Relaxed point defects in AgNaAl2O4 (P-3m1)

Each is one defect in a periodic cell, named by the atoms that it adds and removes. Nearby atoms may have rearranged, and its site needn't be the most stable one. Unless it was free, the lattice is the bulk crystal's, which may come from another functional.

One interstitial O atom (Ag12Al24Na12O49, charge -1, atomic moments summing to 0.9 μB), loosely relaxed in r2SCAN+rVV10:
97
Lattice="8.5956 4.9627 0 0 9.9254 0 0 0 11.3779" pbc="T T T"
Ag 5.648 4.947 0.002
Ag 4.364 7.441 0
Ag 7.234 7.404 0.012
Ag 1.434 7.484 0.007
Ag 5.767 9.874 -0.001
Ag 8.565 10.009 0.001
Ag 4.267 12.387 0.006
Ag 1.498 2.845 0.051
Ag 3.041 9.827 0.061
Ag 8.303 14.644 0.052
O 0.006 4.962 2.124
O 2.873 4.967 2.122
O 5.734 4.958 2.124
O 1.439 7.445 2.127
O 4.308 7.439 2.132
O 7.175 7.437 2.129
O 5.74 9.92 2.132
O 4.3 12.401 2.127
O 7.164 12.398 2.123
O 1.445 2.494 2.17
O 2.885 9.915 2.186
O 8.59 14.871 2.171
Al 0.011 1.648 3.08
Al 1.439 4.129 3.09
Al 4.302 4.131 3.073
Al 0.006 6.615 3.072
Al 2.873 6.618 3.074
Al 5.739 6.613 3.074
Al 1.439 9.098 3.089
Al 4.302 9.096 3.091
Al 7.17 9.093 3.073
Al 2.868 11.575 3.09
Al 5.734 11.573 3.074
Al 7.172 14.058 3.091
O 2.883 3.315 4.095
O 1.438 5.785 4.075
O 4.304 5.785 4.078
O 7.159 5.792 4.096
O 0.003 8.253 4.095
O 2.869 8.254 4.099
O 5.739 8.266 4.082
O 8.592 8.273 4.096
O 7.171 10.749 4.078
O 1.433 10.751 4.104
O 4.315 10.758 4.099
O 5.738 13.232 4.075
Na 0 4.966 5.691
Na 2.867 4.968 5.691
Na 5.726 4.961 5.692
Na 1.434 7.439 5.704
Na 4.303 7.442 5.694
Na 7.17 7.439 5.713
Na 5.735 9.921 5.694
Na 4.305 12.408 5.702
Na 7.16 12.402 5.691
Na 1.435 2.451 5.759
Na 0.025 9.936 5.761
Na 2.836 9.941 5.76
O 2.9 1.684 7.343
O 4.294 4.147 7.304
O 7.119 4.111 7.275
O 1.431 4.182 7.274
O 2.869 6.621 7.304
O 5.732 6.613 7.309
O 1.422 9.056 7.349
O 4.325 9.082 7.281
O 7.168 9.095 7.309
O 5.73 11.572 7.303
O 8.585 11.574 7.304
O 8.591 6.617 7.4
Al 2.879 3.324 8.29
Al 1.433 5.793 8.316
Al 4.294 5.799 8.316
Al 7.144 5.781 8.314
Al 2.86 8.276 8.303
Al 5.728 8.271 8.322
Al 8.594 8.288 8.315
Al 7.153 10.748 8.316
Al 4.29 10.754 8.301
Al 5.725 13.229 8.316
Al 8.586 13.21 8.291
Al 1.391 0.845 8.739
O 1.46 2.665 9.246
O 2.958 9.872 9.248
O 8.442 14.768 9.247
O 4.31 2.491 9.281
O 2.875 4.992 9.26
O 5.703 4.96 9.264
O 1.428 7.426 9.281
O 4.305 7.438 9.257
O 7.152 7.448 9.287
O 5.738 9.921 9.256
O 8.584 9.947 9.263
O 7.141 12.38 9.26
O 1.239 0.931 10.783
Ag 2.895 5.09 11.376
Ag 7.068 12.311 11.376

One interstitial Ag atom (Ag13Al24Na12O48, charge +1), loosely relaxed in r2SCAN+rVV10:
97
Lattice="8.5956 4.9627 0 0 9.9254 0 0 0 11.3779" pbc="T T T"
Ag 4.14 2.409 0.029
Ag 5.536 4.847 0.037
Ag 2.889 5.233 0.048
Ag 4.535 7.324 0.036
Ag 7.329 7.357 0.027
Ag 1.431 7.595 0.028
Ag 5.905 9.8 0.036
Ag 8.568 10.202 0.044
Ag 6.924 12.281 0.039
Ag 1.427 0.921 0.691
O 4.281 2.477 2.132
O 2.863 4.98 2.135
O 5.719 4.956 2.128
O 4.311 7.44 2.128
O 7.179 7.438 2.132
O 1.431 7.457 2.129
O 5.739 9.918 2.13
O 8.594 9.942 2.134
O 7.146 12.402 2.128
O 1.433 2.527 2.186
O 2.892 9.908 2.154
O 8.566 14.869 2.156
Al 2.884 1.671 3.138
Al 4.293 4.14 3.09
Al 7.15 4.13 3.092
Al 1.431 4.156 3.1
Al 2.868 6.622 3.088
Al 5.731 6.615 3.086
Al 8.574 6.633 3.141
Al 1.43 9.075 3.123
Al 4.309 9.092 3.092
Al 7.164 9.102 3.089
Al 5.727 11.576 3.087
Al 8.59 11.584 3.088
O 2.876 3.326 4.107
O 5.727 3.309 4.083
O 1.431 5.796 4.087
O 4.299 5.793 4.088
O 7.149 5.791 4.098
O 2.87 8.26 4.095
O 5.732 8.27 4.084
O 8.582 8.288 4.108
O 1.431 10.748 4.088
O 4.308 10.754 4.097
O 7.16 10.756 4.089
O 8.587 13.221 4.096
Na 1.431 2.488 5.713
Na 2.866 4.97 5.718
Na 5.723 4.96 5.717
Na 1.431 7.431 5.715
Na 4.3 7.438 5.716
Na 7.148 7.449 5.716
Na 2.871 9.917 5.71
Na 5.734 9.923 5.716
Na 8.591 9.932 5.718
Na 4.31 12.412 5.716
Na 7.157 12.401 5.717
Na 8.585 14.878 5.711
O 4.29 4.134 7.349
O 1.431 4.161 7.327
O 5.727 6.605 7.35
O 8.58 6.612 7.293
O 1.43 9.08 7.3
O 4.318 9.079 7.327
O 7.166 9.096 7.348
O 2.878 11.576 7.293
O 5.728 11.569 7.349
O 7.137 14.041 7.33
O 2.867 6.615 7.351
O 8.587 11.578 7.351
Al 2.864 3.301 8.307
Al 7.16 5.783 8.315
Al 2.865 8.266 8.318
Al 5.735 8.261 8.349
Al 8.593 8.263 8.307
Al 1.432 10.742 8.297
Al 4.296 10.745 8.317
Al 8.592 13.227 8.316
Al 1.429 5.794 8.351
Al 4.295 5.785 8.352
Al 7.159 10.747 8.351
Al 5.72 13.223 8.35
O 1.43 2.466 9.196
O 2.864 9.919 9.221
O 8.594 14.882 9.218
O 5.722 4.948 9.312
O 0.002 4.965 9.312
O 2.856 4.966 9.315
O 4.308 7.438 9.31
O 7.182 7.427 9.298
O 1.429 7.46 9.3
O 5.733 9.909 9.309
O 4.274 12.391 9.298
O 7.146 12.4 9.314
Ag 1.448 3.163 11.163
Ag 3.351 9.623 11.24
Ag 8.101 14.55 11.228

One interstitial Al atom (Ag12Al25Na12O48, charge +3), loosely relaxed in r2SCAN+rVV10:
97
Lattice="8.5956 4.9627 0 0 9.9254 0 0 0 11.3779" pbc="T T T"
Ag 4.25 2.456 0.003
Ag 7.2 7.424 0.001
Ag 1.431 7.495 0.003
Al 1.44 10.749 1.245
O 0.076 0.043 2.055
O 1.432 2.393 2.057
O 4.272 2.466 2.117
O 0.01 4.947 2.089
O 2.855 4.946 2.09
O 5.748 4.961 2.088
O 7.185 7.431 2.116
O 1.433 7.471 2.117
O 4.288 7.46 2.092
O 5.711 9.925 2.092
O 2.792 9.966 2.064
O 7.171 12.422 2.09
Al 4.303 4.145 3.042
Al 2.871 6.606 3.043
Al 5.717 6.616 3.042
Al 7.156 9.11 3.042
Al 5.741 11.579 3.043
Al 8.589 11.569 3.042
Al 7.121 4.111 3.079
Al 1.432 4.183 3.08
Al 4.338 9.075 3.082
Al 2.94 1.697 3.219
Al 8.518 6.661 3.214
Al 1.433 9.009 3.218
O 5.715 3.3 4.049
O 1.432 5.806 4.05
O 4.298 5.788 4.033
O 7.163 10.753 4.033
O 1.429 0.827 4.065
O 0.022 3.322 4.059
O 2.841 3.321 4.062
O 7.162 5.763 4.059
O 2.887 8.283 4.064
O 5.745 8.262 4.051
O 4.297 10.727 4.064
O 8.572 13.247 4.061
Na 1.43 2.513 5.73
Na 4.334 2.503 5.725
Na 8.566 4.948 5.73
Na 2.871 4.972 5.705
Na 5.717 4.965 5.704
Na 1.431 7.401 5.725
Na 4.301 7.432 5.705
Na 7.124 7.466 5.724
Na 2.887 9.912 5.73
Na 5.741 9.928 5.705
Na 8.586 9.936 5.704
Na 7.157 12.396 5.704
O 2.876 1.665 7.276
O 4.297 4.142 7.333
O 7.142 4.126 7.314
O 1.429 4.158 7.314
O 2.865 6.613 7.332
O 5.721 6.616 7.331
O 8.578 6.625 7.276
O 1.427 9.083 7.276
O 4.312 9.088 7.311
O 7.158 9.105 7.331
O 5.734 11.581 7.333
O 8.588 11.576 7.333
Al 1.429 0.828 8.244
Al 2.872 3.318 8.293
Al 5.726 3.309 8.335
Al 1.429 5.793 8.335
Al 4.294 5.791 8.336
Al 7.148 5.796 8.292
Al 2.863 8.26 8.291
Al 5.729 8.272 8.333
Al 8.582 8.28 8.292
Al 4.306 10.758 8.291
Al 7.16 10.754 8.336
Al 8.59 13.222 8.293
O 0.009 0.009 9.19
O 1.428 2.468 9.19
O 2.848 9.934 9.186
O 4.277 2.472 9.284
O 0.002 4.96 9.294
O 2.856 4.96 9.295
O 5.732 4.962 9.294
O 7.176 7.435 9.283
O 1.429 7.466 9.285
O 4.293 7.452 9.292
O 5.721 9.924 9.292
O 7.16 12.414 9.296
Ag 1.426 2.754 11.195
Ag 8.355 4.833 11.195
Ag 3.107 9.787 11.19
Ag 5.652 4.925 11.372
Ag 2.868 5.044 11.375
Ag 4.367 7.39 11.373
Ag 5.813 9.892 11.374
Ag 8.586 10.012 11.372
Ag 7.093 12.358 11.375

One interstitial Al atom (Ag12Al25Na12O48, charge +2, atomic moments summing to 0.8 μB), loosely relaxed in r2SCAN+rVV10:
97
Lattice="8.5956 4.9627 0 0 9.9254 0 0 0 11.3779" pbc="T T T"
Ag 4.247 2.454 0.004
Ag 7.204 7.421 0.003
Ag 1.432 7.497 0.004
Al 1.434 10.751 1.286
O 4.273 2.467 2.131
O 0.009 4.943 2.095
O 2.855 4.941 2.095
O 5.752 4.964 2.094
O 7.186 7.431 2.133
O 1.433 7.471 2.132
O 4.284 7.462 2.096
O 5.707 9.928 2.096
O 7.175 12.425 2.094
O 0.081 0.047 2.156
O 1.432 2.387 2.155
O 2.784 9.971 2.156
Al 4.306 4.143 3.046
Al 2.867 6.605 3.047
Al 5.718 6.621 3.047
Al 7.153 9.106 3.047
Al 5.741 11.583 3.047
Al 8.592 11.568 3.047
Al 7.14 4.123 3.084
Al 1.432 4.161 3.084
Al 4.319 9.085 3.084
Al 8.53 6.654 3.249
Al 2.929 1.692 3.25
Al 1.432 9.023 3.251
O 4.297 5.789 4.034
O 7.162 10.753 4.034
O 0.005 3.33 4.087
O 2.859 3.329 4.087
O 5.725 3.305 4.051
O 1.432 5.795 4.051
O 7.147 5.774 4.086
O 2.885 8.265 4.088
O 5.734 8.268 4.052
O 4.312 10.737 4.088
O 8.573 13.228 4.087
O 1.432 0.827 4.159
Na 1.431 2.525 5.731
Na 4.341 2.507 5.719
Na 8.556 4.941 5.731
Na 2.872 4.977 5.699
Na 5.712 4.963 5.699
Na 1.431 7.393 5.719
Na 4.304 7.429 5.699
Na 7.117 7.47 5.718
Na 2.9 9.904 5.731
Na 5.745 9.927 5.698
Na 8.585 9.941 5.699
Na 7.153 12.392 5.699
O 2.889 1.671 7.24
O 8.568 6.632 7.239
O 1.429 9.069 7.24
O 4.294 4.145 7.325
O 7.123 4.115 7.293
O 1.429 4.18 7.292
O 2.87 6.613 7.325
O 5.72 6.612 7.324
O 4.332 9.077 7.291
O 7.161 9.108 7.323
O 5.735 11.576 7.325
O 8.585 11.577 7.325
Al 1.43 0.828 8.212
Al 2.867 3.314 8.275
Al 5.723 3.307 8.328
Al 1.429 5.795 8.328
Al 4.295 5.791 8.332
Al 7.153 5.793 8.274
Al 2.864 8.266 8.274
Al 5.731 8.27 8.326
Al 8.587 8.276 8.274
Al 4.301 10.755 8.274
Al 7.16 10.753 8.332
Al 8.591 13.228 8.276
O 0.007 0.008 9.128
O 1.429 2.471 9.127
O 2.852 9.932 9.127
O 4.276 2.471 9.27
O 0.002 4.96 9.284
O 2.856 4.96 9.286
O 5.733 4.961 9.285
O 7.177 7.435 9.267
O 1.43 7.466 9.27
O 4.294 7.452 9.283
O 5.721 9.923 9.283
O 7.16 12.415 9.287
Ag 1.426 2.729 11.167
Ag 8.376 4.842 11.168
Ag 3.082 9.8 11.165
Ag 5.664 4.931 11.372
Ag 2.866 5.031 11.374
Ag 4.356 7.399 11.373
Ag 5.793 9.896 11.373
Ag 8.589 10 11.372
Ag 7.104 12.369 11.374

O in place of one Na atom (Ag12Al24Na11O49, charge -1), loosely relaxed in r2SCAN+rVV10:
96
Lattice="8.5956 4.9627 0 0 9.9254 0 0 0 11.3779" pbc="T T T"
Ag 1.446 2.492 0.009
Ag 1.452 7.438 0.002
Ag 7.17 7.46 0.001
Ag 0.015 9.933 0.013
Ag 2.883 9.928 0.011
O 1.402 2.476 2.096
O 2.833 4.939 2.099
O 5.675 4.932 2.058
O 8.578 4.952 2.063
O 1.437 7.412 2.068
O 4.27 7.429 2.099
O 7.138 7.46 2.069
O 2.846 9.898 2.096
O 5.694 9.903 2.097
O 8.571 9.905 2.092
O 4.245 12.374 2.093
O 7.109 12.368 2.054
Al 4.265 4.112 3.034
Al 5.705 6.601 3.013
Al 8.563 6.586 3.047
Al 1.39 9.082 3.044
Al 5.694 11.558 3.029
Al 8.572 11.561 3.008
Al 7.142 14.047 3.044
Al 1.403 4.117 3.058
Al 2.832 6.599 3.058
Al 4.268 9.079 3.059
Al 7.135 9.076 3.054
Al 2.824 11.554 3.052
O 7.104 5.79 3.924
O 8.564 13.179 3.917
O 1.402 5.779 4.046
O 4.265 5.773 4.038
O 5.708 8.247 4.049
O 1.411 10.736 4.006
O 7.134 10.725 4.032
O 5.69 13.206 4.012
O 2.834 3.292 4.06
O 8.568 8.249 4.055
O 2.832 8.255 4.056
O 4.27 10.731 4.061
Na 5.721 4.984 5.599
Na 7.163 12.35 5.586
Na 1.371 2.356 5.686
Na 4.294 2.481 5.668
Na 0.011 4.951 5.676
Na 2.834 4.995 5.673
Na 7.29 7.158 5.683
Na 4.286 7.452 5.677
Na 1.211 7.734 5.687
Na 2.737 9.929 5.687
Na 5.74 9.879 5.672
O 7.735 14.346 6.06
O 1.475 4.152 7.311
O 4.354 4.15 7.303
O 0.041 6.65 7.329
O 2.906 6.64 7.316
O 5.783 6.632 7.326
O 4.337 9.121 7.312
O 7.206 9.116 7.311
O 2.903 11.597 7.321
O 5.773 11.615 7.302
O 0.056 1.709 7.422
O 1.514 9.114 7.429
O 7.258 4.19 7.465
Al 0.052 3.338 8.333
Al 2.901 3.329 8.311
Al 1.487 5.808 8.302
Al 4.349 5.812 8.303
Al 2.921 8.294 8.337
Al 5.776 8.302 8.304
Al 1.476 10.773 8.34
Al 4.336 10.767 8.312
Al 7.211 10.78 8.303
Al 5.733 13.231 8.34
Al 7.233 5.873 8.372
Al 0.107 8.287 8.375
O 1.502 2.522 9.299
O 0.047 4.988 9.26
O 2.923 4.981 9.255
O 5.783 4.977 9.261
O 1.496 7.43 9.301
O 4.348 7.466 9.265
O 7.187 7.502 9.3
O 0.055 9.956 9.329
O 2.941 9.96 9.303
O 5.779 9.96 9.254
O 4.335 12.425 9.264
O 7.204 12.438 9.262
Ag 4.3 2.482 11.373
Ag 0.01 4.966 11.369
Ag 2.877 4.965 11.369
Ag 5.737 4.962 11.357
Ag 4.307 7.447 11.374
Ag 5.739 9.929 11.368
Ag 7.166 12.407 11.356

O in place of one Na atom (Ag12Al24Na11O49, charge -3), relaxed in r2SCAN+rVV10:
96
Lattice="8.5956 4.9627 0 0 9.9254 0 0 0 11.3779" pbc="T T T"
Ag 2.884 9.923 -0.001
O 8.59 4.96 2.038
O 1.429 2.528 2.072
O 5.679 4.933 2.069
O 2.861 4.96 2.136
O 1.471 7.414 2.071
O 4.291 7.442 2.129
O 7.158 7.495 2.066
O 2.903 9.897 2.073
O 5.726 9.921 2.135
O 8.594 9.923 2.126
O 4.293 12.401 2.129
O 7.116 12.379 2.072
Al 2.869 1.656 3.02
Al 7.17 4.143 3.031
Al 5.713 6.622 3.013
Al 8.588 6.599 3.03
Al 1.413 9.103 3.033
Al 8.59 11.565 3.016
Al 1.434 4.13 3.077
Al 4.291 4.135 3.077
Al 2.857 6.61 3.079
Al 4.295 9.099 3.08
Al 7.155 9.094 3.076
Al 5.729 11.572 3.077
O 1.481 0.856 3.871
O 7.094 5.824 3.861
O 8.59 13.167 3.867
O 2.856 3.299 4.074
O 1.424 5.793 4.071
O 4.301 5.784 4.071
O 2.847 8.276 4.059
O 5.732 8.264 4.07
O 8.591 8.255 4.058
O 4.287 10.747 4.071
O 7.162 10.756 4.07
O 5.738 13.237 4.058
Na 1.255 2.176 5.685
Na 2.863 4.959 5.688
Na 6.078 4.958 5.683
Na 7.34 7.129 5.684
Na 4.294 7.442 5.686
Na 1.255 7.737 5.688
Na 2.491 9.919 5.688
Na 5.728 9.922 5.688
Na 8.591 9.92 5.687
Na 4.298 12.4 5.688
Na 7.345 12.722 5.685
O 8.589 14.871 5.684
O 1.428 4.121 7.299
O 4.304 4.13 7.299
O 2.855 6.616 7.3
O 5.74 6.602 7.309
O 4.29 9.094 7.301
O 7.163 9.083 7.299
O 2.852 11.566 7.309
O 5.733 11.578 7.302
O 8.592 11.586 7.312
O 8.594 6.672 7.498
O 1.492 9.056 7.51
O 7.104 14.023 7.501
Al 2.861 3.303 8.292
Al 1.432 5.783 8.293
Al 4.293 5.779 8.291
Al 7.174 5.775 8.336
Al 5.731 8.266 8.291
Al 1.421 10.738 8.338
Al 4.296 10.741 8.293
Al 7.157 10.745 8.293
Al 8.594 13.241 8.337
Al 2.874 8.26 8.355
Al 8.594 8.274 8.351
Al 5.718 13.22 8.353
O 2.861 4.955 9.233
O 4.294 7.437 9.24
O 5.728 9.918 9.235
O 8.592 9.916 9.245
O 4.297 12.4 9.243
O 1.473 2.502 9.297
O 5.683 4.98 9.297
O 1.43 7.383 9.302
O 7.119 7.462 9.297
O 2.91 9.946 9.305
O 7.16 12.348 9.297
O 8.595 14.882 9.327
Ag 1.442 2.497 11.374
Ag 2.863 4.959 11.375
Ag 5.705 4.96 11.37
Ag 1.441 7.422 11.374
Ag 4.295 7.441 11.374
Ag 7.15 7.457 11.37
Ag 5.727 9.921 11.374
Ag 8.592 9.923 11.375
Ag 4.295 12.404 11.375
Ag 7.146 12.382 11.372
Ag 8.595 14.886 11.371

O in place of one Na atom (Ag12Al24Na11O49, charge -2, atomic moments summing to 0.8 μB), relaxed in r2SCAN+rVV10:
96
Lattice="8.5956 4.9627 0 0 9.9254 0 0 0 11.3779" pbc="T T T"
O 8.592 14.884 2.03
O 1.431 2.524 2.059
O 5.686 4.936 2.059
O 2.862 4.958 2.112
O 1.47 7.414 2.058
O 4.298 7.438 2.105
O 7.159 7.486 2.059
O 2.903 9.899 2.059
O 5.727 9.92 2.111
O 8.593 9.924 2.106
O 4.291 12.4 2.106
O 7.119 12.377 2.058
Al 5.722 6.615 3.014
Al 8.592 6.602 3.015
Al 1.42 9.099 3.014
Al 2.867 11.579 3.014
Al 8.592 11.569 3.013
Al 7.169 14.061 3.014
Al 1.432 4.131 3.065
Al 4.293 4.133 3.065
Al 2.86 6.61 3.065
Al 4.295 9.096 3.065
Al 7.157 9.093 3.066
Al 5.728 11.573 3.065
O 7.116 5.81 3.875
O 1.473 10.774 3.875
O 8.593 13.178 3.873
O 2.852 8.272 4.045
O 8.592 8.255 4.046
O 5.737 13.235 4.046
O 2.857 3.3 4.056
O 1.428 5.791 4.056
O 4.301 5.784 4.056
O 5.731 8.262 4.056
O 4.288 10.746 4.056
O 7.161 10.754 4.056
Na 1.273 2.207 5.685
Na 2.862 4.958 5.687
Na 6.038 4.957 5.686
Na 7.317 7.161 5.685
Na 4.294 7.441 5.687
Na 1.275 7.705 5.685
Na 2.536 9.917 5.685
Na 5.727 9.922 5.687
Na 8.591 9.92 5.687
Na 4.296 12.401 5.687
Na 7.323 12.683 5.684
O 8.591 14.873 5.684
O 1.428 4.124 7.314
O 4.3 4.132 7.315
O 2.857 6.616 7.315
O 5.735 6.606 7.324
O 4.288 9.094 7.315
O 7.16 9.086 7.314
O 2.852 11.568 7.323
O 5.732 11.578 7.315
O 8.592 11.585 7.324
O 8.592 6.662 7.493
O 1.472 9.067 7.495
O 7.115 14.031 7.495
Al 2.861 3.305 8.305
Al 1.43 5.784 8.306
Al 4.293 5.782 8.306
Al 5.728 8.268 8.306
Al 4.295 10.745 8.305
Al 7.157 10.747 8.305
Al 7.168 5.78 8.353
Al 2.866 8.263 8.356
Al 8.592 8.271 8.355
Al 1.42 10.742 8.353
Al 5.721 13.225 8.356
Al 8.592 13.238 8.353
O 1.469 2.501 9.309
O 2.861 4.958 9.259
O 5.686 4.98 9.311
O 1.429 7.392 9.311
O 4.29 7.44 9.266
O 7.12 7.463 9.31
O 2.902 9.943 9.31
O 5.727 9.92 9.259
O 8.592 9.915 9.265
O 4.298 12.404 9.265
O 7.158 12.354 9.31
O 8.592 14.883 9.336
Ag 1.438 2.492 11.372
Ag 2.863 4.961 11.375
Ag 5.712 4.959 11.373
Ag 1.438 7.427 11.373
Ag 4.295 7.442 11.375
Ag 7.152 7.453 11.373
Ag 2.877 9.922 11.373
Ag 5.727 9.921 11.375
Ag 8.594 9.923 11.375
Ag 4.295 12.404 11.374
Ag 7.152 12.387 11.373
Ag 8.593 14.885 11.372

O in place of one Ag atom (Ag11Al24Na12O49, charge -1), loosely relaxed in r2SCAN+rVV10:
96
Lattice="8.5956 4.9627 0 0 9.9254 0 0 0 11.3779" pbc="T T T"
Ag 1.379 2.391 0.004
Ag 4.299 2.481 0.002
Ag 0 4.962 0.002
Ag 2.864 4.96 0.002
Ag 5.827 4.964 0.004
Ag 4.297 7.445 0.001
Ag 7.209 7.36 0.004
Ag 1.383 7.528 0.004
Ag 2.765 9.925 0.004
Ag 5.731 9.927 0.002
Ag 7.214 12.496 0.004
O 1.437 2.482 2.116
O 4.297 2.482 2.113
O 2.863 4.963 2.116
O 5.725 4.968 2.117
O 1.429 7.439 2.117
O 4.295 7.445 2.114
O 7.156 7.446 2.118
O 2.867 9.93 2.117
O 5.729 9.926 2.116
O 8.595 9.925 2.113
O 7.164 12.401 2.116
O 8.594 4.963 2.152
Al 7.19 4.153 3.03
Al 8.594 6.584 3.03
Al 1.402 9.115 3.03
Al 2.863 1.654 3.062
Al 1.43 4.129 3.055
Al 4.302 4.138 3.055
Al 2.859 6.622 3.055
Al 5.729 6.617 3.062
Al 4.29 9.1 3.055
Al 7.163 9.092 3.055
Al 5.734 11.584 3.055
Al 8.594 11.581 3.062
O 1.452 0.84 4.089
O 2.869 3.313 4.071
O 5.732 3.31 4.065
O 1.433 5.783 4.071
O 4.289 5.792 4.071
O 7.14 5.802 4.089
O 2.861 8.273 4.066
O 5.724 8.277 4.071
O 8.594 8.269 4.066
O 7.16 10.746 4.071
O 4.303 10.755 4.071
O 8.594 13.21 4.089
Na 1.427 2.484 5.679
Na 4.297 2.482 5.682
Na 2.864 4.963 5.685
Na 5.728 4.959 5.678
Na 8.593 4.963 5.668
Na 1.435 7.446 5.679
Na 4.295 7.445 5.682
Na 7.165 7.447 5.679
Na 2.864 9.921 5.679
Na 5.729 9.926 5.685
Na 8.594 9.924 5.682
Na 7.157 12.409 5.679
O 2.869 1.659 7.3
O 1.429 4.133 7.307
O 4.298 4.136 7.306
O 7.177 4.146 7.32
O 2.861 6.619 7.306
O 5.72 6.621 7.299
O 8.593 6.597 7.32
O 1.413 9.109 7.32
O 4.293 9.099 7.306
O 7.162 9.096 7.306
O 5.729 11.582 7.307
O 8.593 11.572 7.3
Al 1.462 0.846 8.305
Al 2.865 3.313 8.319
Al 5.731 3.311 8.324
Al 1.433 5.786 8.319
Al 4.291 5.79 8.319
Al 7.128 5.809 8.304
Al 2.859 8.274 8.324
Al 5.726 8.275 8.319
Al 8.593 8.268 8.324
Al 7.158 10.749 8.319
Al 4.3 10.752 8.319
Al 8.593 13.198 8.304
O 1.433 2.478 9.254
O 4.297 2.482 9.258
O 2.863 4.963 9.258
O 5.729 4.967 9.253
O 8.592 4.963 9.264
O 1.426 7.443 9.253
O 4.293 7.445 9.257
O 7.157 7.442 9.253
O 2.861 9.93 9.253
O 5.728 9.926 9.258
O 8.593 9.924 9.258
O 7.165 12.406 9.254
O 8.591 4.963 10.775

O in place of one Ag atom (Ag11Al24Na12O49, charge -3), loosely relaxed in r2SCAN+rVV10:
96
Lattice="8.5956 4.9627 0 0 9.9254 0 0 0 11.3779" pbc="T T T"
Ag 1.348 2.244 0.011
Ag 4.272 2.503 -0.001
Ag 0.036 4.963 -0.001
Ag 3.032 9.927 0.003
Ag 7.208 12.502 0
O 4.288 2.487 2.133
O 2.853 4.966 2.126
O 5.712 4.966 2.126
O 4.29 7.443 2.126
O 7.146 7.446 2.136
O 5.73 9.928 2.135
O 8.584 9.929 2.129
O 7.149 12.404 2.135
O 1.426 2.497 2.181
O 1.418 7.439 2.167
O 2.898 9.933 2.21
O 8.537 4.966 2.318
Al 1.396 9.126 3.033
Al 2.849 1.651 3.089
Al 1.421 4.13 3.068
Al 4.287 4.141 3.062
Al 7.164 4.147 3.094
Al 2.843 6.629 3.065
Al 5.721 6.616 3.074
Al 8.587 6.591 3.076
Al 4.283 9.102 3.085
Al 7.155 9.096 3.065
Al 5.725 11.583 3.068
Al 8.59 11.59 3.079
O 1.457 0.853 4.145
O 2.875 3.324 4.094
O 5.719 3.315 4.08
O 1.425 5.767 4.089
O 4.273 5.792 4.075
O 7.082 5.827 4.147
O 2.864 8.255 4.102
O 5.709 8.281 4.081
O 8.57 8.279 4.09
O 7.156 10.743 4.083
O 4.325 10.774 4.11
O 8.572 13.179 4.141
Na 1.429 2.489 5.692
Na 4.295 2.486 5.69
Na 2.859 4.963 5.689
Na 5.692 4.962 5.687
Na 8.585 4.962 5.689
Na 1.429 7.436 5.686
Na 4.293 7.438 5.687
Na 7.141 7.459 5.688
Na 2.866 9.924 5.69
Na 5.731 9.924 5.688
Na 8.59 9.925 5.688
Na 7.141 12.391 5.687
O 7.081 4.096 7.228
O 8.571 6.671 7.234
O 1.454 9.071 7.234
O 2.865 1.667 7.273
O 4.272 4.132 7.299
O 1.425 4.161 7.285
O 2.873 6.601 7.287
O 5.716 6.609 7.295
O 4.326 9.074 7.267
O 7.156 9.107 7.293
O 5.709 11.565 7.292
O 8.57 11.57 7.282
Al 2.842 3.296 8.307
Al 5.72 3.305 8.299
Al 1.418 5.797 8.31
Al 4.287 5.782 8.315
Al 7.164 5.779 8.281
Al 2.849 8.273 8.289
Al 5.725 8.266 8.31
Al 8.589 8.259 8.296
Al 4.282 10.745 8.292
Al 7.155 10.755 8.311
Al 8.585 13.252 8.296
Al 1.396 10.727 8.35
O 8.535 4.951 9.052
O 1.419 2.493 9.209
O 4.29 2.482 9.246
O 2.851 4.96 9.249
O 5.714 4.956 9.246
O 1.424 7.431 9.199
O 4.288 7.437 9.246
O 7.148 7.444 9.241
O 2.896 9.913 9.168
O 5.73 9.922 9.241
O 8.583 9.921 9.247
O 7.143 12.401 9.242
Ag 2.811 4.968 11.377
Ag 5.815 4.955 11.376
Ag 7.232 7.324 11.375
Ag 4.271 7.428 11.376
Ag 1.308 7.775 11.366
Ag 5.784 9.917 11.377
O 0.886 9.996 11.366
